Relaxed structures from a DFT study of interstitial Ru in Si (Fd-3m)

They can include metastable forms, forms that only their symmetry keeps from distorting, and reference structures, such as a clean host or a free molecule. Many lattices were held, and may come from another functional. Learned potentials proposed many of the starting structures, and made any amorphous part.

A supercell with the defect (1 Ru and 216 Si atoms, charge +1, net moment 1 μB), relaxed in HSE06:
217
Lattice="16.3327 0 0 0 0 16.3327 0 -16.3327 0" pbc="T T T"
Si 0.682 -15.637 0.679
Si 6.12 -15.649 0.681
Si 11.575 -15.648 0.679
Ru 0.666 -12.946 0.671
Si 3.389 -12.932 0.686
Si 8.848 -12.931 0.681
Si 14.301 -12.93 0.677
Si 0.68 -10.227 0.683
Si 6.119 -10.213 0.681
Si 11.576 -10.213 0.681
Si 3.397 -7.494 0.679
Si 8.846 -7.489 0.68
Si 14.297 -7.493 0.681
Si 0.681 -4.764 0.681
Si 6.121 -4.763 0.68
Si 11.573 -4.763 0.68
Si 3.398 -2.033 0.681
Si 8.846 -2.04 0.681
Si 14.296 -2.035 0.681
Si 10.21 -14.291 2.039
Si 7.485 -11.57 2.039
Si 10.21 -8.85 2.042
Si 4.776 -8.834 2.038
Si 2.04 -6.128 2.038
Si 7.487 -6.122 2.041
Si 12.934 -6.127 2.043
Si 4.76 -3.4 2.042
Si 10.206 -3.404 2.042
Si 15.654 -3.401 2.039
Si 7.484 -0.678 2.043
Si 12.917 -0.692 2.038
Si 4.748 -14.301 2.053
Si 15.609 -14.331 2.118
Si 12.949 -11.562 2.052
Si 2.082 -11.532 2.115
Si 15.643 -8.869 2.052
Si 2.05 -0.66 2.054
Si 3.41 -15.658 3.426
Si 8.849 -15.651 3.4
Si 14.253 -15.689 3.44
Si 0.682 -12.929 3.441
Si 6.121 -12.928 3.398
Si 11.573 -12.932 3.397
Si 3.439 -10.17 3.439
Si 8.845 -10.208 3.401
Si 14.284 -10.203 3.424
Si 0.682 -7.492 3.396
Si 6.131 -7.479 3.406
Si 11.566 -7.483 3.402
Si 3.401 -4.766 3.399
Si 8.847 -4.764 3.404
Si 14.292 -4.762 3.401
Si 0.678 -2.036 3.398
Si 6.126 -2.043 3.402
Si 11.563 -2.048 3.407
Si 2.051 -14.3 4.778
Si 7.485 -14.293 4.759
Si 12.918 -14.284 4.778
Si 4.775 -11.574 4.778
Si 10.209 -11.567 4.759
Si 15.642 -11.56 4.777
Si 2.036 -8.835 4.778
Si 7.489 -8.845 4.763
Si 12.921 -8.839 4.773
Si 4.764 -6.122 4.763
Si 10.207 -6.124 4.766
Si 15.651 -6.127 4.758
Si 2.043 -3.401 4.758
Si 7.486 -3.403 4.765
Si 12.929 -3.406 4.764
Si 4.772 -0.69 4.775
Si 10.206 -0.681 4.764
Si 15.657 -0.693 4.779
Si 0.679 -15.655 6.134
Si 6.128 -15.65 6.127
Si 11.563 -15.657 6.13
Si 3.405 -12.928 6.133
Si 8.847 -12.93 6.119
Si 14.289 -12.932 6.133
Si 0.683 -10.206 6.133
Si 6.132 -10.204 6.13
Si 11.565 -10.209 6.127
Si 3.407 -7.479 6.129
Si 8.847 -7.486 6.126
Si 14.292 -7.482 6.127
Si 0.68 -4.763 6.119
Si 6.125 -4.764 6.126
Si 11.569 -4.764 6.127
Si 3.401 -2.045 6.127
Si 8.847 -2.042 6.126
Si 14.287 -2.049 6.131
Si 4.767 -14.292 7.489
Si 10.205 -14.291 7.484
Si 15.652 -14.292 7.491
Si 2.043 -11.569 7.49
Si 7.49 -11.569 7.485
Si 12.926 -11.568 7.49
Si 4.765 -8.846 7.486
Si 10.207 -8.846 7.488
Si 15.652 -8.842 7.49
Si 2.042 -6.121 7.484
Si 7.487 -6.125 7.487
Si 12.93 -6.124 7.488
Si 4.764 -3.404 7.488
Si 10.208 -3.403 7.487
Si 15.653 -3.407 7.486
Si 2.043 -0.684 7.49
Si 7.488 -0.68 7.488
Si 12.929 -0.682 7.487
Si 3.405 -15.654 8.846
Si 8.848 -15.651 8.848
Si 14.29 -15.655 8.847
Si 0.682 -12.931 8.848
Si 6.128 -12.929 8.846
Si 11.564 -12.931 8.849
Si 3.405 -10.206 8.846
Si 8.847 -10.207 8.846
Si 14.29 -10.206 8.848
Si 0.682 -7.48 8.849
Si 6.126 -7.486 8.847
Si 11.568 -7.485 8.848
Si 3.403 -4.764 8.848
Si 8.848 -4.764 8.848
Si 14.291 -4.763 8.846
Si 0.68 -2.045 8.847
Si 6.125 -2.042 8.848
Si 11.569 -2.043 8.847
Si 2.043 -14.292 10.204
Si 7.489 -14.29 10.208
Si 12.929 -14.293 10.206
Si 4.767 -11.567 10.204
Si 10.204 -11.568 10.209
Si 15.652 -11.568 10.205
Si 2.044 -8.845 10.206
Si 7.488 -8.846 10.207
Si 12.929 -8.845 10.208
Si 4.765 -6.124 10.207
Si 10.208 -6.125 10.207
Si 15.652 -6.12 10.209
Si 2.041 -3.405 10.21
Si 7.487 -3.403 10.208
Si 12.93 -3.404 10.207
Si 4.764 -0.681 10.208
Si 10.207 -0.682 10.207
Si 15.652 -0.683 10.205
Si 0.683 -15.652 11.56
Si 6.133 -15.656 11.563
Si 11.565 -15.65 11.566
Si 3.404 -12.931 11.559
Si 8.846 -12.929 11.576
Si 14.291 -12.928 11.562
Si 0.679 -10.207 11.562
Si 6.128 -10.208 11.566
Si 11.563 -10.203 11.565
Si 3.401 -7.482 11.566
Si 8.847 -7.484 11.567
Si 14.288 -7.478 11.564
Si 0.68 -4.762 11.577
Si 6.126 -4.764 11.569
Si 11.568 -4.764 11.567
Si 3.407 -2.047 11.565
Si 8.847 -2.043 11.569
Si 14.291 -2.044 11.566
Si 4.777 -14.283 12.913
Si 10.21 -14.292 12.935
Si 15.644 -14.299 12.918
Si 2.05 -11.562 12.918
Si 7.483 -11.565 12.936
Si 12.919 -11.576 12.917
Si 4.771 -8.838 12.92
Si 10.206 -8.845 12.93
Si 15.659 -8.833 12.915
Si 2.043 -6.126 12.936
Si 7.487 -6.124 12.929
Si 12.929 -6.122 12.93
Si 4.765 -3.405 12.93
Si 10.207 -3.404 12.929
Si 15.649 -3.398 12.937
Si 2.036 -0.69 12.916
Si 7.489 -0.681 12.93
Si 12.921 -0.688 12.92
Si 3.442 -15.686 14.252
Si 8.846 -15.653 14.293
Si 14.284 -15.657 14.269
Si 0.679 -12.931 14.255
Si 6.122 -12.932 14.296
Si 11.574 -12.928 14.297
Si 3.409 -10.204 14.269
Si 8.85 -10.207 14.293
Si 14.256 -10.168 14.253
Si 0.68 -7.492 14.297
Si 6.126 -7.483 14.29
Si 11.563 -7.479 14.288
Si 3.403 -4.761 14.294
Si 8.846 -4.763 14.29
Si 14.292 -4.766 14.294
Si 0.683 -2.035 14.298
Si 6.132 -2.049 14.288
Si 11.566 -2.043 14.291
Si 2.084 -14.332 15.577
Si 12.948 -14.299 15.641
Si 4.744 -11.563 15.642
Si 15.607 -11.53 15.577
Si 2.048 -8.871 15.641
Si 7.482 -8.85 15.65
Si 12.934 -3.399 15.65
Si 15.644 -0.659 15.643
Si 7.485 -14.291 15.655
Si 10.211 -11.571 15.656
Si 12.918 -8.835 15.656
Si 4.76 -6.127 15.651
Si 10.206 -6.122 15.651
Si 15.654 -6.128 15.656
Si 2.041 -3.4 15.656
Si 7.488 -3.405 15.653
Si 4.777 -0.692 15.654
Si 10.21 -0.679 15.652

A supercell with the defect (1 Ru and 216 Si atoms, charge +1, net moment 3 μB), relaxed in HSE06:
217
Lattice="16.3327 0 0 0 0 16.3327 0 -16.3327 0" pbc="T T T"
Ru 0.705 -12.967 0.641
Si 0.692 -15.662 0.667
Si 11.568 -15.651 0.681
Si 6.125 -15.648 0.682
Si 3.401 -12.943 0.669
Si 8.849 -12.931 0.682
Si 14.273 -12.929 0.679
Si 0.68 -10.191 0.681
Si 6.126 -10.212 0.679
Si 11.57 -10.209 0.679
Si 3.402 -7.485 0.68
Si 8.845 -7.488 0.678
Si 14.292 -7.486 0.678
Si 0.681 -4.765 0.682
Si 6.124 -4.763 0.68
Si 11.568 -4.764 0.68
Si 3.401 -2.043 0.681
Si 8.847 -2.04 0.68
Si 14.291 -2.044 0.681
Si 4.751 -14.29 2.048
Si 10.207 -14.291 2.043
Si 7.486 -11.569 2.042
Si 12.929 -11.562 2.05
Si 4.777 -8.833 2.035
Si 10.206 -8.847 2.041
Si 15.644 -8.846 2.049
Si 2.041 -6.124 2.042
Si 7.486 -6.122 2.041
Si 12.93 -6.123 2.042
Si 4.762 -3.402 2.043
Si 10.206 -3.401 2.042
Si 15.652 -3.403 2.043
Si 2.042 -0.673 2.048
Si 7.485 -0.678 2.044
Si 12.92 -0.689 2.037
Si 15.605 -14.314 2.089
Si 2.065 -11.517 2.092
Si 3.409 -15.66 3.41
Si 8.85 -15.654 3.403
Si 14.272 -15.684 3.421
Si 0.681 -12.926 3.422
Si 6.127 -12.932 3.401
Si 11.568 -12.932 3.402
Si 3.444 -10.186 3.423
Si 8.848 -10.209 3.402
Si 14.285 -10.202 3.407
Si 0.683 -7.486 3.401
Si 6.133 -7.481 3.405
Si 11.567 -7.484 3.4
Si 3.403 -4.766 3.401
Si 8.85 -4.765 3.401
Si 14.293 -4.765 3.402
Si 0.681 -2.044 3.402
Si 6.127 -2.044 3.401
Si 11.567 -2.047 3.405
Si 2.047 -14.296 4.763
Si 7.487 -14.292 4.763
Si 12.925 -14.288 4.768
Si 4.778 -11.574 4.777
Si 10.206 -11.569 4.765
Si 15.641 -11.559 4.767
Si 2.04 -8.843 4.767
Si 7.489 -8.846 4.765
Si 12.923 -8.84 4.769
Si 4.763 -6.124 4.764
Si 10.207 -6.123 4.766
Si 15.653 -6.124 4.765
Si 2.042 -3.404 4.763
Si 7.487 -3.404 4.764
Si 12.93 -3.405 4.765
Si 4.769 -0.686 4.77
Si 10.208 -0.681 4.765
Si 15.656 -0.691 4.775
Si 0.681 -15.652 6.125
Si 6.127 -15.651 6.125
Si 11.57 -15.657 6.125
Si 3.403 -12.93 6.125
Si 8.846 -12.931 6.124
Si 14.29 -12.933 6.126
Si 0.684 -10.209 6.125
Si 6.135 -10.206 6.131
Si 11.567 -10.209 6.126
Si 3.407 -7.487 6.124
Si 8.848 -7.486 6.125
Si 14.293 -7.484 6.125
Si 0.681 -4.763 6.124
Si 6.126 -4.765 6.124
Si 11.57 -4.765 6.125
Si 3.401 -2.043 6.125
Si 8.849 -2.044 6.124
Si 14.29 -2.049 6.128
Si 4.763 -14.29 7.487
Si 10.208 -14.29 7.484
Si 15.652 -14.291 7.487
Si 2.041 -11.569 7.487
Si 7.488 -11.57 7.491
Si 12.927 -11.569 7.489
Si 4.765 -8.846 7.486
Si 10.207 -8.845 7.488
Si 15.653 -8.844 7.488
Si 2.041 -6.125 7.484
Si 7.486 -6.124 7.488
Si 12.929 -6.123 7.487
Si 4.762 -3.402 7.487
Si 10.208 -3.403 7.488
Si 15.652 -3.403 7.489
Si 2.041 -0.679 7.487
Si 7.485 -0.68 7.486
Si 12.93 -0.682 7.487
Si 3.402 -15.652 8.846
Si 8.851 -15.655 8.842
Si 14.292 -15.654 8.844
Si 0.681 -12.93 8.846
Si 6.124 -12.93 8.847
Si 11.567 -12.932 8.849
Si 3.405 -10.209 8.844
Si 8.848 -10.208 8.846
Si 14.293 -10.209 8.846
Si 0.683 -7.485 8.849
Si 6.127 -7.487 8.846
Si 11.57 -7.486 8.845
Si 3.405 -4.767 8.844
Si 8.849 -4.766 8.847
Si 14.292 -4.764 8.846
Si 0.681 -2.04 8.847
Si 6.126 -2.043 8.846
Si 11.57 -2.044 8.846
Si 2.04 -14.289 10.208
Si 7.49 -14.288 10.203
Si 12.931 -14.292 10.208
Si 4.762 -11.567 10.209
Si 10.205 -11.567 10.208
Si 15.652 -11.569 10.209
Si 2.043 -8.849 10.208
Si 7.487 -8.845 10.208
Si 12.93 -8.846 10.206
Si 4.764 -6.124 10.208
Si 10.208 -6.124 10.209
Si 15.651 -6.121 10.208
Si 2.039 -3.404 10.205
Si 7.485 -3.402 10.21
Si 12.929 -3.404 10.208
Si 4.762 -0.679 10.207
Si 10.207 -0.681 10.208
Si 15.651 -0.678 10.209
Si 6.137 -15.657 11.557
Si 11.567 -15.651 11.566
Si 0.68 -15.647 11.568
Si 3.399 -12.929 11.567
Si 8.846 -12.93 11.57
Si 14.293 -12.931 11.567
Si 0.682 -10.211 11.568
Si 6.126 -10.208 11.566
Si 11.566 -10.206 11.563
Si 3.401 -7.484 11.566
Si 8.848 -7.485 11.567
Si 14.29 -7.483 11.563
Si 0.681 -4.762 11.571
Si 6.127 -4.765 11.568
Si 11.569 -4.765 11.567
Si 3.408 -2.05 11.559
Si 8.849 -2.044 11.568
Si 14.291 -2.043 11.566
Si 4.781 -14.28 12.912
Si 10.207 -14.29 12.932
Si 15.645 -14.29 12.942
Si 2.041 -11.565 12.942
Si 7.484 -11.565 12.933
Si 12.919 -11.575 12.919
Si 4.766 -8.841 12.925
Si 10.208 -8.845 12.929
Si 15.659 -8.835 12.919
Si 2.041 -6.123 12.932
Si 7.486 -6.124 12.93
Si 12.93 -6.124 12.929
Si 4.763 -3.403 12.932
Si 10.207 -3.403 12.931
Si 15.65 -3.399 12.933
Si 2.033 -0.692 12.915
Si 7.488 -0.679 12.931
Si 12.923 -0.684 12.925
Si 3.462 -15.706 14.234
Si 8.848 -15.652 14.292
Si 14.284 -15.657 14.285
Si 0.693 -12.944 14.286
Si 6.125 -12.929 14.296
Si 11.569 -12.93 14.292
Si 3.406 -10.202 14.285
Si 8.851 -10.208 14.29
Si 14.272 -10.188 14.253
Si 0.681 -7.486 14.292
Si 6.126 -7.484 14.29
Si 11.57 -7.486 14.287
Si 3.404 -4.764 14.292
Si 8.851 -4.767 14.288
Si 14.292 -4.767 14.29
Si 6.139 -2.054 14.287
Si 0.681 -2.041 14.295
Si 11.567 -2.043 14.291
Si 2.107 -14.365 15.584
Si 12.931 -14.296 15.648
Si 15.603 -11.52 15.626
Si 2.046 -8.849 15.648
Si 7.484 -8.849 15.649
Si 7.486 -14.29 15.655
Si 4.748 -11.565 15.654
Si 10.208 -11.57 15.654
Si 12.926 -8.843 15.655
Si 4.763 -6.123 15.653
Si 10.208 -6.126 15.653
Si 15.653 -6.124 15.654
Si 2.041 -3.403 15.654
Si 7.492 -3.408 15.656
Si 12.929 -3.404 15.652
Si 4.781 -0.696 15.662
Si 10.207 -0.679 15.654
Si 15.643 -0.671 15.651
